Relaxed surfaces of Bi2YMgNi (R3m)

Miller indices refer to the conventional cell with roughly a = 4.4 Å, c = 42.3 Å. A slab's termination, or an adsorbate's site, needn't be the most stable one. Unless it was free, the lattice is the bulk crystal's, which may come from another functional.

A (01-18) slab (12 Bi, 6 Mg, 6 Ni and 6 Y atoms), relaxed in RPBE with the first 12 atoms held:
30
Lattice="4.4866 0 0 0 18.1141 0 0 0 24.8608" pbc="T T F"
Ni 2.243 9.198 10.837
Ni 2.243 13.726 10.837
Mg 2.243 6.87 12.372
Bi 0 9.246 12.449
Mg 2.243 11.463 12.416
Bi 0 13.7 12.398
Bi 0 0.216 12.468
Y 2.243 2.493 12.477
Bi 0 4.775 12.49
Y 2.243 16.108 12.497
Ni 0 6.976 14.024
Ni 0 11.504 14.024
Ni 0 11.428 8.026
Bi 2.243 2.437 9.118
Bi 2.243 7.011 9.187
Bi 2.243 15.992 9.19
Mg 0 9.053 9.303
Bi 2.243 11.502 9.267
Mg 0 13.905 9.313
Y 0 0.182 9.42
Y 0 4.697 9.416
Mg 0 4.373 15.355
Y 0 0.312 15.527
Mg 0 9.241 15.481
Y 0 13.967 15.542
Bi 2.243 6.958 15.65
Bi 2.243 11.531 15.649
Bi 2.243 16.131 15.828
Bi 2.243 2.513 15.867
Ni 2.243 9.229 16.833

A (01-18) slab (12 Bi, 6 Mg, 6 Ni and 6 Y atoms), relaxed in RPBE with the first 19 atoms held:
30
Lattice="4.4866 0 0 0 18.1141 0 0 0 24.8608" pbc="T T F"
Ni 0 11.428 6.776
Bi 2.243 2.437 7.868
Bi 2.243 7.011 7.937
Bi 2.243 15.992 7.94
Bi 2.243 11.502 8.017
Mg 0 9.053 8.053
Mg 0 13.905 8.063
Y 0 0.182 8.17
Y 0 4.697 8.166
Ni 2.243 9.198 9.587
Ni 2.243 13.726 9.587
Mg 2.243 6.87 11.122
Bi 0 13.7 11.148
Bi 0 0.216 11.218
Y 2.243 2.493 11.227
Bi 0 4.775 11.24
Bi 0 9.246 11.199
Mg 2.243 11.463 11.166
Y 2.243 16.108 11.247
Ni 0 11.545 12.786
Ni 0 6.9 12.878
Mg 0 4.345 14.11
Mg 0 9.243 14.223
Y 0 0.308 14.278
Y 0 13.977 14.299
Bi 2.243 6.951 14.45
Bi 2.243 11.542 14.404
Bi 2.243 2.501 14.623
Bi 2.243 16.136 14.577
Ni 2.243 9.243 15.587

A (01-18) slab (12 Bi, 6 Mg, 6 Ni and 6 Y atoms), relaxed in RPBE with the first 19 atoms held:
30
Lattice="4.4866 0 0 0 18.1141 0 0 0 24.8608" pbc="T T F"
Ni 2.243 9.229 6.778
Bi 2.243 2.513 7.744
Bi 2.243 16.131 7.783
Bi 2.243 6.958 7.961
Bi 2.243 11.531 7.961
Y 0 0.312 8.084
Mg 0 9.241 8.13
Y 0 13.967 8.068
Mg 0 4.373 8.256
Ni 0 6.976 9.587
Ni 0 11.504 9.587
Bi 0 0.216 11.143
Y 2.243 2.493 11.133
Bi 0 4.775 11.121
Y 2.243 16.108 11.114
Mg 2.243 6.87 11.239
Bi 0 9.246 11.162
Mg 2.243 11.463 11.194
Bi 0 13.7 11.213
Ni 2.243 9.143 12.76
Ni 2.243 13.788 12.767
Y 0 0.19 14.19
Y 0 4.69 14.195
Mg 0 9.046 14.303
Bi 2.243 11.504 14.318
Mg 0 13.921 14.295
Bi 2.243 7.002 14.437
Bi 2.243 16.005 14.435
Bi 2.243 2.439 14.497
Ni 0 11.435 15.559

A (01-18) slab with H added as an adsorbate (24 Bi, 1 H, 12 Mg, 12 Ni and 12 Y atoms), relaxed in RPBE with the first 38 atoms held:
61
Lattice="8.9733 0 0 0 18.1141 0 0 0 24.8608" pbc="T T F"
Ni 2.243 9.229 6.778
Ni 6.73 9.229 6.778
Bi 2.243 2.513 7.744
Bi 6.73 2.513 7.744
Bi 2.243 16.131 7.783
Bi 6.73 16.131 7.783
Bi 2.243 6.958 7.961
Bi 6.73 6.958 7.961
Bi 2.243 11.531 7.961
Bi 6.73 11.531 7.961
Y 0 0.312 8.084
Y 4.487 0.312 8.084
Mg 0 9.241 8.13
Mg 4.487 9.241 8.13
Y 0 13.967 8.068
Y 4.487 13.967 8.068
Mg 0 4.373 8.256
Mg 4.487 4.373 8.256
Ni 0 6.976 9.587
Ni 4.487 6.976 9.587
Ni 0 11.504 9.587
Ni 4.487 11.504 9.587
Bi 0 0.216 11.143
Bi 4.487 0.216 11.143
Y 2.243 2.493 11.133
Y 6.73 2.493 11.133
Bi 0 4.775 11.121
Bi 4.487 4.775 11.121
Y 2.243 16.108 11.114
Y 6.73 16.108 11.114
Mg 2.243 6.87 11.239
Mg 6.73 6.87 11.239
Bi 0 9.246 11.162
Bi 4.487 9.246 11.162
Mg 2.243 11.463 11.194
Mg 6.73 11.463 11.194
Bi 0 13.7 11.213
Bi 4.487 13.7 11.213
Ni 2.236 9.156 12.773
Ni 6.74 9.155 12.774
Ni 2.235 13.81 12.758
Ni 6.74 13.812 12.756
Y 0.003 0.199 14.191
Y 4.49 0.198 14.192
Y 0.002 4.721 14.191
Y 4.491 4.656 14.189
Mg 4.488 9.089 14.294
Bi 2.231 11.507 14.291
Bi 6.743 11.51 14.291
Mg 0.001 13.921 14.32
Mg 4.489 13.964 14.283
Bi 2.3 6.982 14.403
Bi 6.678 6.984 14.404
Bi 2.24 16.015 14.434
Bi 6.738 16.015 14.436
Bi 2.234 2.44 14.501
Bi 6.746 2.439 14.498
Mg 0.004 8.906 14.456
Ni 0 11.229 15.532
Ni 4.487 11.506 15.481
H 0.02 9.841 16.227

A (01-18) slab with H added as an adsorbate (24 Bi, 1 H, 12 Mg, 12 Ni and 12 Y atoms), relaxed in RPBE with the first 38 atoms held:
61
Lattice="8.9733 0 0 0 18.1141 0 0 0 24.8608" pbc="T T F"
Ni 0 11.428 6.776
Ni 4.487 11.428 6.776
Bi 2.243 2.437 7.868
Bi 6.73 2.437 7.868
Bi 2.243 7.011 7.937
Bi 6.73 7.011 7.937
Bi 2.243 15.992 7.94
Bi 6.73 15.992 7.94
Bi 2.243 11.502 8.017
Bi 6.73 11.502 8.017
Mg 0 9.053 8.053
Mg 4.487 9.053 8.053
Mg 0 13.905 8.063
Mg 4.487 13.905 8.063
Y 0 0.182 8.17
Y 4.487 0.182 8.17
Y 0 4.697 8.166
Y 4.487 4.697 8.166
Ni 2.243 9.198 9.587
Ni 6.73 9.198 9.587
Ni 2.243 13.726 9.587
Ni 6.73 13.726 9.587
Mg 2.243 6.87 11.122
Mg 6.73 6.87 11.122
Bi 0 13.7 11.148
Bi 4.487 13.7 11.148
Bi 0 0.216 11.218
Bi 4.487 0.216 11.218
Y 2.243 2.493 11.227
Y 6.73 2.493 11.227
Bi 0 4.775 11.24
Bi 4.487 4.775 11.24
Bi 0 9.246 11.199
Bi 4.487 9.246 11.199
Mg 2.243 11.463 11.166
Mg 6.73 11.463 11.166
Y 2.243 16.108 11.247
Y 6.73 16.108 11.247
Ni 4.5 11.527 12.778
Ni 8.96 11.527 12.778
Ni 4.509 6.886 12.892
Ni 8.951 6.886 12.892
Mg 4.515 4.313 14.117
Mg 8.945 4.313 14.117
Mg 4.503 9.234 14.224
Mg 8.956 9.234 14.224
Y 4.491 0.276 14.278
Y 8.969 0.276 14.278
Y 0.034 13.938 14.302
Y 4.453 13.938 14.302
Bi 2.243 6.853 14.377
Bi 2.243 11.493 14.432
Bi 6.73 11.527 14.406
Bi 6.73 6.933 14.492
Bi 2.243 2.475 14.598
Bi 6.73 2.463 14.63
Bi 2.243 16.124 14.573
Bi 6.73 16.086 14.567
Ni 2.243 9.131 15.608
Ni 6.73 9.24 15.612
H 2.243 7.943 16.541

A (01-18) slab with H added as an adsorbate (24 Bi, 1 H, 12 Mg, 12 Ni and 12 Y atoms), relaxed in RPBE with the first 38 atoms held:
61
Lattice="8.9733 0 0 0 18.1141 0 0 0 24.8608" pbc="T T F"
Ni 0 11.428 6.776
Ni 4.487 11.428 6.776
Bi 2.243 2.437 7.868
Bi 6.73 2.437 7.868
Bi 2.243 7.011 7.937
Bi 6.73 7.011 7.937
Bi 2.243 15.992 7.94
Bi 6.73 15.992 7.94
Bi 2.243 11.502 8.017
Bi 6.73 11.502 8.017
Mg 0 9.053 8.053
Mg 4.487 9.053 8.053
Mg 0 13.905 8.063
Mg 4.487 13.905 8.063
Y 0 0.182 8.17
Y 4.487 0.182 8.17
Y 0 4.697 8.166
Y 4.487 4.697 8.166
Ni 2.243 9.198 9.587
Ni 6.73 9.198 9.587
Ni 2.243 13.726 9.587
Ni 6.73 13.726 9.587
Mg 2.243 6.87 11.122
Mg 6.73 6.87 11.122
Bi 0 13.7 11.148
Bi 4.487 13.7 11.148
Bi 0 0.216 11.218
Bi 4.487 0.216 11.218
Y 2.243 2.493 11.227
Y 6.73 2.493 11.227
Bi 0 4.775 11.24
Bi 4.487 4.775 11.24
Bi 0 9.246 11.199
Bi 4.487 9.246 11.199
Mg 2.243 11.463 11.166
Mg 6.73 11.463 11.166
Y 2.243 16.108 11.247
Y 6.73 16.108 11.247
Ni 4.516 11.535 12.748
Ni 8.965 11.527 12.809
Ni 4.48 6.902 12.87
Ni 8.94 6.884 12.881
Mg 4.523 4.339 14.119
Mg 8.965 4.335 14.114
Mg 4.45 9.254 14.233
Y 0.017 0.3 14.277
Y 4.496 0.29 14.278
Mg 8.873 9.208 14.284
Y 0.03 13.934 14.304
Y 4.494 13.978 14.295
Bi 2.203 6.937 14.376
Bi 2.302 11.522 14.393
Bi 6.709 11.53 14.414
Bi 6.699 6.93 14.469
Bi 2.259 2.498 14.61
Bi 6.739 2.476 14.623
Bi 2.25 16.124 14.577
Bi 6.754 16.112 14.57
Ni 2.031 9.246 15.588
Ni 6.646 9.229 15.621
H 0.838 8.507 16.195

A (01-15) slab (12 Bi, 6 Mg, 6 Ni and 6 Y atoms), relaxed in RPBE with the first 12 atoms held:
30
Lattice="4.4866 0 0 2.2433 16.208 0 0 0 25.5945" pbc="T T F"
Bi 2.243 10.022 10.821
Mg 4.487 7.678 11.212
Bi 2.243 5.647 11.74
Ni 2.243 12.546 11.921
Y 4.487 3.408 12.176
Bi 2.243 1.172 12.615
Ni 2.243 8.107 12.811
Y 2.243 15.207 13.081
Bi 4.487 12.828 13.456
Mg 2.243 10.638 13.915
Bi 4.487 8.47 14.383
Mg 2.243 6.126 14.774
Bi 4.487 7.153 7.829
Mg 2.243 8.905 8.074
Ni 4.487 14.298 8.649
Y 2.243 5.001 8.75
Bi 4.487 2.775 8.864
Ni 4.487 9.461 9.362
Y 2.243 0.657 9.56
Bi 2.243 14.406 9.886
Mg 4.487 12.119 10.354
Bi 4.487 4.021 15.532
Ni 4.487 11.016 15.49
Y 2.243 1.74 15.644
Ni 4.487 6.589 16.397
Bi 2.243 15.811 16.353
Y 4.487 13.604 16.519
Bi 2.243 11.22 17.081
Mg 4.487 9.089 17.34
Bi 2.243 6.868 17.775

A (01-15) slab (12 Bi, 6 Mg, 6 Ni and 6 Y atoms), relaxed in RPBE with the first 20 atoms held:
30
Lattice="4.4866 0 0 2.2433 16.208 0 0 0 25.5945" pbc="T T F"
Bi 4.487 7.153 6.579
Mg 2.243 8.905 6.824
Ni 4.487 14.298 7.399
Y 2.243 5.001 7.5
Bi 4.487 2.775 7.614
Ni 4.487 9.461 8.112
Y 2.243 0.657 8.31
Bi 2.243 14.406 8.636
Mg 4.487 12.119 9.104
Bi 2.243 10.022 9.571
Mg 4.487 7.678 9.962
Bi 2.243 5.647 10.49
Ni 2.243 12.546 10.671
Y 4.487 3.408 10.926
Bi 2.243 1.172 11.365
Ni 2.243 8.107 11.561
Y 2.243 15.207 11.831
Bi 4.487 12.828 12.206
Mg 2.243 10.638 12.665
Bi 4.487 8.47 13.133
Mg 2.243 6.018 13.507
Ni 4.487 11.009 14.239
Bi 4.487 3.99 14.299
Y 2.243 1.718 14.396
Ni 4.487 6.577 15.124
Bi 2.243 15.799 15.109
Y 4.487 13.595 15.274
Bi 2.243 11.207 15.83
Mg 4.487 9.075 16.089
Bi 2.243 6.856 16.496

A (01-15) slab with H added as an adsorbate (24 Bi, 1 H, 12 Mg, 12 Ni and 12 Y atoms), relaxed in RPBE with the first 40 atoms held:
61
Lattice="8.9733 0 0 2.2433 16.208 0 0 0 25.5945" pbc="T T F"
Bi 2.243 6.868 6.57
Bi 6.73 6.868 6.57
Mg 4.487 9.089 7.004
Mg 8.973 9.089 7.004
Bi 2.243 11.22 7.264
Bi 6.73 11.22 7.264
Y 4.487 13.604 7.826
Y 8.973 13.604 7.826
Ni 4.487 6.589 7.947
Ni 8.973 6.589 7.947
Bi 2.243 15.811 7.992
Bi 6.73 15.811 7.992
Y 2.243 1.74 8.7
Y 6.73 1.74 8.7
Bi 4.487 4.021 8.813
Bi 8.973 4.021 8.813
Ni 4.487 11.016 8.855
Ni 8.973 11.016 8.855
Mg 2.243 6.126 9.571
Mg 6.73 6.126 9.571
Bi 4.487 8.47 9.962
Bi 8.973 8.47 9.962
Mg 2.243 10.638 10.43
Mg 6.73 10.638 10.43
Bi 4.487 12.828 10.888
Bi 8.973 12.828 10.888
Y 2.243 15.207 11.264
Y 6.73 15.207 11.264
Ni 2.243 8.107 11.533
Ni 6.73 8.107 11.533
Bi 2.243 1.172 11.73
Bi 6.73 1.172 11.73
Y 4.487 3.408 12.168
Y 8.973 3.408 12.168
Ni 2.243 12.546 12.424
Ni 6.73 12.546 12.424
Bi 2.243 5.647 12.605
Bi 6.73 5.647 12.605
Mg 4.487 7.678 13.133
Mg 8.973 7.678 13.133
Bi 2.211 10.035 13.461
Bi 6.764 10.035 13.462
Mg 4.485 12.145 14.026
Mg 8.973 12.139 14.001
Bi 2.244 14.419 14.455
Bi 6.729 14.41 14.46
Y 6.715 0.65 14.783
Y 2.257 0.66 14.785
Ni 8.974 9.48 14.956
Ni 4.489 9.625 15.113
Bi 4.49 2.787 15.499
Bi 8.97 2.76 15.48
Y 2.218 4.989 15.59
Y 6.756 4.993 15.591
H 4.494 11.057 15.703
Ni 4.484 14.344 15.703
Ni 8.975 14.304 15.693
Bi 4.487 7.171 16.327
Mg 2.241 8.987 16.257
Mg 6.734 8.99 16.259
Bi 8.974 7.185 16.501

A (01-15) slab with H added as an adsorbate (24 Bi, 1 H, 12 Mg, 12 Ni and 12 Y atoms), relaxed in RPBE with the first 40 atoms held:
61
Lattice="8.9733 0 0 2.2433 16.208 0 0 0 25.5945" pbc="T T F"
Bi 2.243 6.868 6.57
Bi 6.73 6.868 6.57
Mg 4.487 9.089 7.004
Mg 8.973 9.089 7.004
Bi 2.243 11.22 7.264
Bi 6.73 11.22 7.264
Y 4.487 13.604 7.826
Y 8.973 13.604 7.826
Ni 4.487 6.589 7.947
Ni 8.973 6.589 7.947
Bi 2.243 15.811 7.992
Bi 6.73 15.811 7.992
Y 2.243 1.74 8.7
Y 6.73 1.74 8.7
Bi 4.487 4.021 8.813
Bi 8.973 4.021 8.813
Ni 4.487 11.016 8.855
Ni 8.973 11.016 8.855
Mg 2.243 6.126 9.571
Mg 6.73 6.126 9.571
Bi 4.487 8.47 9.962
Bi 8.973 8.47 9.962
Mg 2.243 10.638 10.43
Mg 6.73 10.638 10.43
Bi 4.487 12.828 10.888
Bi 8.973 12.828 10.888
Y 2.243 15.207 11.264
Y 6.73 15.207 11.264
Ni 2.243 8.107 11.533
Ni 6.73 8.107 11.533
Bi 2.243 1.172 11.73
Bi 6.73 1.172 11.73
Y 4.487 3.408 12.168
Y 8.973 3.408 12.168
Ni 2.243 12.546 12.424
Ni 6.73 12.546 12.424
Bi 2.243 5.647 12.605
Bi 6.73 5.647 12.605
Mg 4.487 7.678 13.133
Mg 8.973 7.678 13.133
Bi 2.252 10.068 13.496
Bi 6.721 10.069 13.498
Mg 8.974 12.148 13.984
Mg 4.486 12.184 14.119
Bi 2.276 14.388 14.452
Bi 6.696 14.389 14.451
Y 6.729 0.648 14.781
Y 2.241 0.748 14.904
Ni 8.973 9.501 14.943
Ni 4.486 9.498 14.956
Bi 4.522 2.833 15.476
Bi 8.936 2.835 15.475
Y 2.243 5.034 15.6
Y 6.728 5.067 15.605
Ni 8.973 14.294 15.66
Ni 4.488 14.501 15.835
Mg 6.731 8.959 16.244
Mg 2.24 8.993 16.254
Bi 4.474 7.212 16.504
Bi 8.985 7.211 16.5
H 4.475 15.765 16.788
